Relaxed crystal structures

Y2GaAs (Pmmn), relaxed in r2SCAN:
{"group": "Pmmn", "origin": 2, "cell": {"a": 4.191, "b": 4.093, "c": 22.768}, "sites": [["Y", "2a", 0.25, 0.25, 0.0517], ["Y", "2b", 0.25, 0.75, 0.186], ["Y", "2b", 0.25, 0.75, 0.6902], ["Y", "2b", 0.25, 0.75, 0.4373], ["Ga", "2a", 0.25, 0.25, 0.9139], ["Ga", "2b", 0.25, 0.75, 0.8434], ["As", "2b", 0.25, 0.75, 0.3093], ["As", "2b", 0.25, 0.75, 0.5646]]}

Li2MgGa (Fm-3m), relaxed in r2SCAN:
{"group": "Fm-3m", "cell": {"a": 6.398}, "sites": [["Mg", "4a", 0, 0, 0], ["Ga", "4b", 0.5, 0.5, 0.5], ["Li", "8c", 0.25, 0.25, 0.25]]}

Ca2GaAs (Cmcm), relaxed in r2SCAN:
{"group": "Cmcm", "cell": {"a": 3.868, "b": 25.932, "c": 4.407}, "sites": [["Ca", "4c", 0, 0.0765, 0.25], ["Ca", "4c", 0, 0.3016, 0.25], ["Ga", "4c", 0, 0.4752, 0.25], ["As", "4c", 0, 0.1846, 0.25]]}

Ca2GaSe (Cmcm), relaxed in r2SCAN:
{"group": "Cmcm", "cell": {"a": 4.122, "b": 23.79, "c": 4.284}, "sites": [["Ca", "4c", 0, 0.0689, 0.25], ["Ca", "4c", 0, 0.3148, 0.25], ["Ga", "4c", 0, 0.4668, 0.25], ["Se", "4c", 0, 0.1901, 0.25]]}
